Relaxed surfaces of SrNi10P6 (Pnma)

Miller indices refer to the conventional cell with roughly a = 16.0 Å, b = 6.5 Å, c = 8.7 Å. A slab's termination, or an adsorbate's site, needn't be the most stable one. Unless it was free, the lattice is the bulk crystal's, which may come from another functional.

A (210) slab (80 Ni, 48 P and 8 Sr atoms), relaxed in r2SCAN:
136
Lattice="8.6629 0 0 0 20.4272 0 0 0 24.6941" pbc="T T F"
P 5.361 5.069 7.883
P 7.633 15.282 7.883
Ni 3.981 3.451 8.059
Ni 0.35 13.665 8.059
P 0.683 0.658 8.271
Ni 3.276 5.726 8.309
P 6.455 8.799 8.308
P 3.648 10.872 8.271
Ni 1.055 15.939 8.309
P 6.539 19.013 8.308
Ni 7.026 0.769 8.381
Ni 0.121 2.782 8.416
Ni 6.37 3.221 8.448
Ni 5.969 10.982 8.381
Ni 4.21 12.996 8.416
Ni 6.624 13.435 8.448
P 1.957 4.029 8.479
P 2.374 14.242 8.479
Sr 8.596 6.336 8.679
Sr 4.398 16.549 8.679
P 4.831 1.698 8.88
Ni 8.224 9.789 8.937
P 8.163 11.912 8.88
Ni 4.77 20.003 8.937
Ni 5.398 6.936 8.955
Ni 7.596 17.15 8.955
Ni 2.402 1.861 9.095
Ni 1.93 12.074 9.095
Ni 2.106 9.426 9.251
Ni 2.226 19.64 9.251
Ni 4.553 9.254 9.391
Ni 8.441 19.467 9.391
P 3.161 7.494 9.454
P 1.17 17.708 9.454
P 7.52 3.115 10.237
P 5.474 13.329 10.237
Ni 0.201 1.309 10.472
Ni 4.13 11.522 10.472
Ni 1.021 3.75 10.57
Ni 6.737 8.749 10.641
Ni 3.311 13.964 10.57
Ni 6.258 18.963 10.641
P 0.482 8.883 10.666
P 3.849 19.097 10.666
Ni 3.972 0.952 10.847
Ni 6.41 1.225 10.751
Ni 0.359 11.166 10.847
Ni 6.584 11.439 10.751
P 6.425 6.56 10.854
P 6.569 16.774 10.854
Sr 4.22 4.319 11.08
Sr 0.111 14.532 11.08
P 2.095 1.992 11.313
Ni 4.493 7.622 11.289
P 2.236 12.206 11.313
Ni 8.501 17.835 11.289
Ni 2.069 7.393 11.424
Ni 2.262 17.606 11.424
Ni 7.587 4.809 11.552
P 5.025 9.884 11.566
Ni 5.407 15.023 11.552
P 7.969 20.097 11.566
Ni 2.583 9.96 11.655
Ni 1.748 20.174 11.655
Ni 8.324 7.238 11.853
Ni 4.671 17.451 11.853
P 1.054 5.423 11.975
P 3.278 15.637 11.975
P 5.385 1.149 12.719
P 7.609 11.363 12.719
Ni 0.339 9.548 12.841
Ni 3.992 19.762 12.841
Ni 6.08 6.826 13.039
Ni 6.914 17.039 13.039
Ni 3.256 1.763 13.142
P 3.638 6.902 13.128
Ni 1.076 11.977 13.142
P 0.694 17.116 13.128
Ni 6.594 9.393 13.27
Ni 6.401 19.607 13.27
P 6.426 4.58 13.381
Ni 4.17 9.164 13.405
P 6.568 14.794 13.381
Ni 0.161 19.378 13.405
Sr 8.552 2.254 13.614
Sr 4.443 12.467 13.614
P 2.094 0.012 13.841
Ni 8.303 5.62 13.847
P 2.238 10.226 13.841
Ni 4.691 15.834 13.847
Ni 2.079 5.347 13.943
Ni 2.252 15.561 13.943
P 8.18 7.903 14.028
P 4.814 18.117 14.028
Ni 5.352 2.822 14.125
Ni 1.926 8.037 14.053
Ni 7.642 13.036 14.125
Ni 2.405 18.251 14.053
Ni 4.533 5.264 14.222
Ni 8.462 15.477 14.222
P 3.189 3.457 14.457
P 1.143 13.671 14.457
P 5.502 9.292 15.24
P 7.493 19.505 15.24
Ni 4.11 7.532 15.304
Ni 0.222 17.746 15.304
Ni 6.557 7.36 15.443
Ni 6.437 17.574 15.443
Ni 6.733 4.712 15.599
Ni 6.261 14.925 15.599
Ni 3.265 9.85 15.739
Ni 1.067 20.063 15.739
P 0.5 4.874 15.814
Ni 0.439 6.997 15.757
P 3.832 15.088 15.814
Ni 3.893 17.21 15.757
Sr 4.265 0.237 16.015
Sr 0.067 10.45 16.015
P 6.289 2.544 16.215
Ni 2.039 3.351 16.246
P 6.706 12.757 16.215
Ni 2.293 13.565 16.246
Ni 4.453 3.79 16.278
Ni 2.694 5.804 16.313
Ni 8.542 14.004 16.278
Ni 1.637 16.017 16.313
Ni 7.608 0.847 16.385
P 5.014 5.914 16.423
P 2.208 7.987 16.386
Ni 5.387 11.06 16.385
P 7.98 16.128 16.423
P 2.124 18.2 16.386
Ni 8.313 3.121 16.635
Ni 4.681 13.335 16.635
P 1.03 1.504 16.812
P 3.302 11.717 16.812

A (210) slab with H added as an adsorbate (1 H, 80 Ni, 48 P and 8 Sr atoms), relaxed in r2SCAN with the first 68 atoms held:
137
Lattice="8.6629 0 0 0 20.4272 0 0 0 24.6941" pbc="T T F"
P 5.361 5.069 6.633
P 7.633 15.282 6.633
Ni 3.981 3.451 6.809
Ni 0.35 13.665 6.809
P 0.683 0.658 7.021
P 3.648 10.872 7.021
Ni 7.026 0.769 7.131
Ni 3.276 5.726 7.059
P 6.455 8.799 7.058
Ni 5.969 10.982 7.131
Ni 1.055 15.939 7.059
P 6.539 19.013 7.058
Ni 0.121 2.782 7.166
Ni 6.37 3.221 7.198
P 1.957 4.029 7.229
Ni 4.21 12.996 7.166
Ni 6.624 13.435 7.198
P 2.374 14.242 7.229
Sr 8.596 6.336 7.429
Sr 4.398 16.549 7.429
P 4.831 1.698 7.63
P 8.163 11.912 7.63
Ni 5.398 6.936 7.705
Ni 8.224 9.789 7.687
Ni 7.596 17.15 7.705
Ni 4.77 20.003 7.687
Ni 2.402 1.861 7.845
Ni 1.93 12.074 7.845
Ni 2.106 9.426 8.001
Ni 2.226 19.64 8.001
Ni 4.553 9.254 8.141
Ni 8.441 19.467 8.141
P 3.161 7.494 8.204
P 1.17 17.708 8.204
P 7.52 3.115 8.987
P 5.474 13.329 8.987
Ni 0.201 1.309 9.222
Ni 4.13 11.522 9.222
Ni 1.021 3.75 9.32
Ni 3.311 13.964 9.32
Ni 6.737 8.749 9.391
P 0.482 8.883 9.416
Ni 6.258 18.963 9.391
P 3.849 19.097 9.416
Ni 6.41 1.225 9.501
Ni 6.584 11.439 9.501
Ni 3.972 0.952 9.597
P 6.425 6.56 9.604
Ni 0.359 11.166 9.597
P 6.569 16.774 9.604
Sr 4.22 4.319 9.83
Sr 0.111 14.532 9.83
Ni 4.493 7.622 10.039
Ni 8.501 17.835 10.039
P 2.095 1.992 10.063
P 2.236 12.206 10.063
Ni 2.069 7.393 10.174
Ni 2.262 17.606 10.174
Ni 7.587 4.809 10.302
P 5.025 9.884 10.316
Ni 5.407 15.023 10.302
P 7.969 20.097 10.316
Ni 2.583 9.96 10.405
Ni 1.748 20.174 10.405
Ni 8.324 7.238 10.603
Ni 4.671 17.451 10.603
P 1.054 5.423 10.725
P 3.278 15.637 10.725
P 5.381 1.144 11.469
P 7.61 11.363 11.475
Ni 0.337 9.541 11.587
Ni 3.971 19.769 11.584
Ni 6.081 6.822 11.79
Ni 6.933 17.017 11.785
Ni 3.25 1.768 11.892
P 3.638 6.901 11.879
Ni 1.077 11.969 11.887
P 0.7 17.108 11.879
Ni 6.594 9.391 12.019
Ni 6.379 19.586 12.022
P 6.425 4.577 12.13
P 6.582 14.78 12.121
Ni 4.17 9.16 12.154
Ni 0.148 19.385 12.154
Sr 8.544 2.258 12.364
Sr 4.438 12.475 12.367
P 2.077 0.028 12.593
Ni 8.302 5.617 12.6
P 2.238 10.221 12.587
Ni 4.713 15.845 12.594
Ni 2.078 5.348 12.692
Ni 2.277 15.549 12.738
P 8.18 7.901 12.781
Ni 1.927 8.034 12.804
P 4.753 18.12 12.774
Ni 2.377 18.275 12.808
Ni 5.348 2.819 12.875
Ni 7.667 13.033 12.892
Ni 4.532 5.262 12.973
Ni 8.481 15.458 12.966
P 3.185 3.458 13.211
P 1.159 13.655 13.204
P 5.505 9.286 13.989
Ni 0.2 17.747 14.043
P 7.477 19.517 13.983
Ni 4.11 7.53 14.053
Ni 6.557 7.353 14.194
Ni 6.391 17.611 14.16
Ni 6.725 4.708 14.347
Ni 6.256 14.898 14.336
Ni 0.437 6.997 14.509
Ni 3.266 9.847 14.482
Ni 3.832 17.194 14.494
Ni 1.049 20.063 14.49
P 0.493 4.875 14.569
P 3.872 15.084 14.553
Sr 4.251 0.232 14.764
Sr 0.067 10.446 14.76
P 6.278 2.542 14.967
Ni 2.03 3.353 14.996
Ni 4.445 3.788 15.031
P 6.721 12.751 14.985
Ni 2.298 13.594 15.041
Ni 7.596 0.849 15.137
Ni 2.693 5.803 15.065
P 2.208 7.984 15.135
Ni 5.388 11.057 15.124
Ni 8.533 14.054 15.083
P 7.877 16.179 15.117
P 5.009 5.912 15.177
Ni 1.538 16.019 15.188
P 2.08 18.187 15.152
Ni 8.303 3.122 15.387
Ni 4.692 13.328 15.386
P 3.3 11.724 15.525
P 1.02 1.505 15.561
H 1.213 14.456 15.987

A (210) slab with H added as an adsorbate (1 H, 80 Ni, 48 P and 8 Sr atoms), relaxed in r2SCAN with the first 68 atoms held:
137
Lattice="8.6629 0 0 0 20.4272 0 0 0 24.6941" pbc="T T F"
P 5.361 5.069 6.633
P 7.633 15.282 6.633
Ni 3.981 3.451 6.809
Ni 0.35 13.665 6.809
P 0.683 0.658 7.021
P 3.648 10.872 7.021
Ni 7.026 0.769 7.131
Ni 3.276 5.726 7.059
P 6.455 8.799 7.058
Ni 5.969 10.982 7.131
Ni 1.055 15.939 7.059
P 6.539 19.013 7.058
Ni 0.121 2.782 7.166
Ni 6.37 3.221 7.198
P 1.957 4.029 7.229
Ni 4.21 12.996 7.166
Ni 6.624 13.435 7.198
P 2.374 14.242 7.229
Sr 8.596 6.336 7.429
Sr 4.398 16.549 7.429
P 4.831 1.698 7.63
P 8.163 11.912 7.63
Ni 5.398 6.936 7.705
Ni 8.224 9.789 7.687
Ni 7.596 17.15 7.705
Ni 4.77 20.003 7.687
Ni 2.402 1.861 7.845
Ni 1.93 12.074 7.845
Ni 2.106 9.426 8.001
Ni 2.226 19.64 8.001
Ni 4.553 9.254 8.141
Ni 8.441 19.467 8.141
P 3.161 7.494 8.204
P 1.17 17.708 8.204
P 7.52 3.115 8.987
P 5.474 13.329 8.987
Ni 0.201 1.309 9.222
Ni 4.13 11.522 9.222
Ni 1.021 3.75 9.32
Ni 3.311 13.964 9.32
Ni 6.737 8.749 9.391
P 0.482 8.883 9.416
Ni 6.258 18.963 9.391
P 3.849 19.097 9.416
Ni 6.41 1.225 9.501
Ni 6.584 11.439 9.501
Ni 3.972 0.952 9.597
P 6.425 6.56 9.604
Ni 0.359 11.166 9.597
P 6.569 16.774 9.604
Sr 4.22 4.319 9.83
Sr 0.111 14.532 9.83
Ni 4.493 7.622 10.039
Ni 8.501 17.835 10.039
P 2.095 1.992 10.063
P 2.236 12.206 10.063
Ni 2.069 7.393 10.174
Ni 2.262 17.606 10.174
Ni 7.587 4.809 10.302
P 5.025 9.884 10.316
Ni 5.407 15.023 10.302
P 7.969 20.097 10.316
Ni 2.583 9.96 10.405
Ni 1.748 20.174 10.405
Ni 8.324 7.238 10.603
Ni 4.671 17.451 10.603
P 1.054 5.423 10.725
P 3.278 15.637 10.725
P 5.386 1.145 11.47
P 7.614 11.367 11.47
Ni 0.339 9.549 11.593
Ni 3.984 19.761 11.589
Ni 6.082 6.827 11.791
Ni 6.918 17.026 11.794
Ni 3.257 1.765 11.89
P 3.638 6.9 11.878
Ni 1.085 11.982 11.902
P 0.679 17.115 11.887
Ni 6.594 9.398 12.017
Ni 6.392 19.595 12.025
P 6.427 4.58 12.13
P 6.561 14.795 12.13
Ni 4.171 9.16 12.156
Ni 0.156 19.383 12.157
Sr 4.441 12.469 12.341
Sr 8.551 2.257 12.365
P 2.09 0.017 12.59
Ni 8.304 5.621 12.599
P 2.24 10.22 12.589
Ni 4.676 15.828 12.596
Ni 2.079 5.345 12.692
Ni 2.242 15.563 12.685
P 8.178 7.906 12.781
Ni 1.925 8.032 12.803
P 4.791 18.113 12.779
Ni 2.393 18.256 12.806
Ni 5.354 2.821 12.875
Ni 7.656 13.044 12.862
Ni 4.533 5.261 12.972
Ni 8.458 15.465 12.997
P 3.191 3.456 13.209
P 1.145 13.684 13.206
P 5.508 9.282 13.99
P 7.489 19.518 13.989
Ni 4.111 7.527 14.051
Ni 0.207 17.752 14.062
Ni 6.558 7.351 14.197
Ni 6.417 17.603 14.193
Ni 6.73 4.709 14.346
Ni 6.238 14.928 14.353
Ni 0.432 7 14.511
Ni 3.264 9.837 14.486
P 3.758 15.08 14.539
Ni 3.887 17.205 14.514
Ni 1.067 20.069 14.488
P 0.501 4.877 14.565
Sr 4.269 0.236 14.76
Sr 0.068 10.482 14.769
P 6.659 12.756 14.909
P 6.288 2.544 14.967
Ni 2.039 3.354 14.996
Ni 4.452 3.787 15.03
Ni 7.609 0.852 15.139
Ni 2.694 5.802 15.065
P 2.206 7.98 15.133
Ni 5.38 11.05 15.134
Ni 2.215 13.533 15.103
Ni 8.496 14.011 15.082
Ni 1.623 16.032 15.07
P 2.116 18.203 15.132
P 5.01 5.91 15.177
P 7.923 16.156 15.155
Ni 4.627 13.323 15.306
Ni 8.313 3.126 15.385
P 1.031 1.508 15.563
P 3.308 11.682 15.571
H 0.867 13.371 16.063

A (210) slab with H added as an adsorbate (1 H, 80 Ni, 48 P and 8 Sr atoms), relaxed in r2SCAN with the first 68 atoms held:
137
Lattice="8.6629 0 0 0 20.4272 0 0 0 24.6941" pbc="T T F"
P 5.361 5.069 6.633
P 7.633 15.282 6.633
Ni 3.981 3.451 6.809
Ni 0.35 13.665 6.809
P 0.683 0.658 7.021
P 3.648 10.872 7.021
Ni 7.026 0.769 7.131
Ni 3.276 5.726 7.059
P 6.455 8.799 7.058
Ni 5.969 10.982 7.131
Ni 1.055 15.939 7.059
P 6.539 19.013 7.058
Ni 0.121 2.782 7.166
Ni 6.37 3.221 7.198
P 1.957 4.029 7.229
Ni 4.21 12.996 7.166
Ni 6.624 13.435 7.198
P 2.374 14.242 7.229
Sr 8.596 6.336 7.429
Sr 4.398 16.549 7.429
P 4.831 1.698 7.63
P 8.163 11.912 7.63
Ni 5.398 6.936 7.705
Ni 8.224 9.789 7.687
Ni 7.596 17.15 7.705
Ni 4.77 20.003 7.687
Ni 2.402 1.861 7.845
Ni 1.93 12.074 7.845
Ni 2.106 9.426 8.001
Ni 2.226 19.64 8.001
Ni 4.553 9.254 8.141
Ni 8.441 19.467 8.141
P 3.161 7.494 8.204
P 1.17 17.708 8.204
P 7.52 3.115 8.987
P 5.474 13.329 8.987
Ni 0.201 1.309 9.222
Ni 4.13 11.522 9.222
Ni 1.021 3.75 9.32
Ni 3.311 13.964 9.32
Ni 6.737 8.749 9.391
P 0.482 8.883 9.416
Ni 6.258 18.963 9.391
P 3.849 19.097 9.416
Ni 6.41 1.225 9.501
Ni 6.584 11.439 9.501
Ni 3.972 0.952 9.597
P 6.425 6.56 9.604
Ni 0.359 11.166 9.597
P 6.569 16.774 9.604
Sr 4.22 4.319 9.83
Sr 0.111 14.532 9.83
Ni 4.493 7.622 10.039
Ni 8.501 17.835 10.039
P 2.095 1.992 10.063
P 2.236 12.206 10.063
Ni 2.069 7.393 10.174
Ni 2.262 17.606 10.174
Ni 7.587 4.809 10.302
P 5.025 9.884 10.316
Ni 5.407 15.023 10.302
P 7.969 20.097 10.316
Ni 2.583 9.96 10.405
Ni 1.748 20.174 10.405
Ni 8.324 7.238 10.603
Ni 4.671 17.451 10.603
P 1.054 5.423 10.725
P 3.278 15.637 10.725
P 5.384 1.148 11.468
P 7.616 11.363 11.466
Ni 0.342 9.544 11.585
Ni 3.992 19.759 11.591
Ni 6.079 6.823 11.79
Ni 6.914 17.039 11.789
Ni 3.253 1.758 11.892
P 3.636 6.898 11.878
Ni 1.088 11.973 11.907
P 0.694 17.112 11.877
Ni 6.599 9.383 12.006
Ni 6.4 19.603 12.019
P 6.426 4.577 12.131
P 6.565 14.798 12.13
Ni 4.172 9.164 12.158
Ni 0.161 19.375 12.154
Sr 8.55 2.251 12.364
Sr 4.466 12.467 12.353
P 2.094 0.004 12.592
Ni 8.301 5.621 12.603
P 2.243 10.219 12.587
Ni 4.69 15.843 12.594
Ni 2.076 5.343 12.692
Ni 2.256 15.54 12.696
P 8.183 7.899 12.779
Ni 1.93 8.038 12.813
P 4.814 18.117 12.783
Ni 2.405 18.24 12.804
Ni 5.35 2.82 12.874
Ni 7.644 13.039 12.868
Ni 4.531 5.26 12.972
Ni 8.46 15.474 12.971
P 3.186 3.453 13.207
P 1.123 13.671 13.215
Ni 4.114 7.526 14.048
P 5.511 9.281 13.986
P 7.49 19.499 13.991
Ni 0.22 17.74 14.051
Ni 6.561 7.35 14.195
Ni 6.435 17.562 14.199
Ni 6.729 4.706 14.348
Ni 6.239 14.908 14.347
Ni 0.439 6.998 14.515
Ni 3.268 9.83 14.495
Ni 3.895 17.21 14.514
Ni 1.064 20.059 14.489
P 0.5 4.875 14.57
P 3.824 15.086 14.554
Sr 0.023 10.432 14.726
Sr 4.264 0.234 14.763
P 6.288 2.538 14.964
Ni 2.037 3.35 14.996
Ni 4.451 3.783 15.026
P 6.705 12.761 14.98
Ni 2.268 13.573 15.013
Ni 8.53 14.009 15.041
Ni 7.607 0.843 15.131
Ni 2.694 5.805 15.066
P 2.211 7.986 15.141
Ni 5.387 11.057 15.109
Ni 1.641 16.006 15.055
P 2.12 18.194 15.136
P 5.009 5.908 15.177
P 7.971 16.129 15.174
Ni 8.312 3.119 15.383
Ni 4.662 13.322 15.356
P 1.029 1.501 15.558
P 3.269 11.685 15.658
H 3.04 11.459 17.046
